Relaxed crystal structures

Sc3AgS (Pnma), relaxed in r2SCAN:
{"group": "Pnma", "cell": {"a": 8.382, "b": 3.576, "c": 13.701}, "sites": [["Sc", "4c", 0.0216, 0.25, 0.1094], ["Sc", "4c", 0.1622, 0.25, 0.5345], ["Sc", "4c", 0.3068, 0.25, 0.7838], ["Ag", "4c", 0.4204, 0.25, 0.1841], ["S", "4c", 0.1722, 0.25, 0.9486]]}

BaAg3Al5 (Cmcm), relaxed in r2SCAN:
{"group": "Cmcm", "cell": {"a": 4.254, "b": 13.229, "c": 13.331}, "sites": [["Ba", "4c", 0, 0.1612, 0.25], ["Ag", "4c", 0, 0.8764, 0.25], ["Ag", "8f", 0, 0.3863, 0.5423], ["Al", "4a", 0, 0, 0], ["Al", "8f", 0, 0.193, 0.5642], ["Al", "8f", 0, 0.4422, 0.15]]}

BaAl4 (I4/mmm), relaxed in r2SCAN:
{"group": "I4/mmm", "cell": {"a": 4.563, "c": 11.335}, "sites": [["Ba", "2a", 0, 0, 0], ["Al", "4d", 0, 0.5, 0.25], ["Al", "4e", 0, 0, 0.3805]]}

BaAg3Al5 (Cmcm), relaxed in revTPSS:
{"group": "Cmcm", "cell": {"a": 4.232, "b": 13.198, "c": 13.278}, "sites": [["Ba", "4c", 0, 0.1609, 0.25], ["Ag", "4c", 0, 0.8758, 0.25], ["Ag", "8f", 0, 0.3876, 0.5428], ["Al", "4a", 0, 0, 0], ["Al", "8f", 0, 0.1945, 0.5637], ["Al", "8f", 0, 0.4419, 0.15]]}

BaAg3Al5 (Cmcm), relaxed in PBEsol:
{"group": "Cmcm", "cell": {"a": 4.215, "b": 13.189, "c": 13.279}, "sites": [["Ba", "4c", 0, 0.1615, 0.25], ["Ag", "4c", 0, 0.8764, 0.25], ["Ag", "8f", 0, 0.3866, 0.5428], ["Al", "4a", 0, 0, 0], ["Al", "8f", 0, 0.1943, 0.5648], ["Al", "8f", 0, 0.443, 0.1499]]}

Mg6Al7 (R-3m), relaxed in r2SCAN:
{"group": "R-3m", "cell": {"a": 5.395, "c": 29.354}, "sites": [["Mg", "6c", 0, 0, 0.1656], ["Mg", "6c", 0, 0, 0.3488], ["Mg", "6c", 0, 0, 0.4515], ["Al", "3a", 0, 0, 0], ["Al", "18h", 0.1653, 0.8347, 0.7425]]}

Sr3Mg7Ga4 (C2/m), relaxed in r2SCAN:
{"group": "C2/m", "cell": {"a": 17.416, "b": 4.644, "c": 10.733, "beta": 126.05}, "sites": [["Sr", "2a", 0, 0, 0], ["Sr", "4i", 0.3038, 0, 0.2953], ["Mg", "2c", 0, 0, 0.5], ["Mg", "4i", 0.1634, 0, 0.4212], ["Mg", "4i", 0.3215, 0, 0.9844], ["Mg", "4i", 0.4926, 0, 0.7079], ["Ga", "4i", 0.1154, 0, 0.8295], ["Ga", "4i", 0.338, 0, 0.7279]]}

Sr3Mg7Ga4 (Immm), relaxed in r2SCAN:
{"group": "Immm", "cell": {"a": 4.678, "b": 10.702, "c": 14.129}, "sites": [["Sr", "2a", 0, 0, 0], ["Sr", "4i", 0, 0, 0.2953], ["Mg", "2d", 0.5, 0, 0.5], ["Mg", "4h", 0, 0.2157, 0.5], ["Mg", "8l", 0, 0.2655, 0.1583], ["Ga", "8l", 0, 0.378, 0.3435]]}

Y3HgS (Pnma), relaxed in r2SCAN:
{"group": "Pnma", "cell": {"a": 8.947, "b": 3.913, "c": 14.739}, "sites": [["Y", "4c", 0.0175, 0.25, 0.108], ["Y", "4c", 0.1635, 0.25, 0.5311], ["Y", "4c", 0.3107, 0.25, 0.786], ["Hg", "4c", 0.4169, 0.25, 0.1853], ["S", "4c", 0.1749, 0.25, 0.9492]]}

Ca4Cu (C2/m), relaxed in r2SCAN:
{"group": "C2/m", "cell": {"a": 15.923, "b": 6.414, "c": 7.365, "beta": 112.14}, "sites": [["Ca", "4i", 0.0688, 0, 0.3573], ["Ca", "4i", 0.1621, 0, 0.9928], ["Ca", "4i", 0.321, 0, 0.6925], ["Ca", "4i", 0.4133, 0, 0.261], ["Cu", "4g", 0, 0.3077, 0]]}

Ca4Cu (C2/m), relaxed in r2SCAN:
{"group": "C2/m", "cell": {"a": 28.179, "b": 4.05, "c": 6.288, "beta": 95.26}, "sites": [["Ca", "4i", 0.7967, 0, 0.663], ["Ca", "4i", 0.3352, 0, 0.1761], ["Ca", "4i", 0.4206, 0, 0.7128], ["Ca", "4i", 0.9586, 0, 0.2305], ["Cu", "4i", 0.2424, 0, 0.8947]]}

Ca (Fm-3m), relaxed in r2SCAN:
{"group": "Fm-3m", "cell": {"a": 5.563}, "sites": [["Ca", "4a", 0, 0, 0]]}
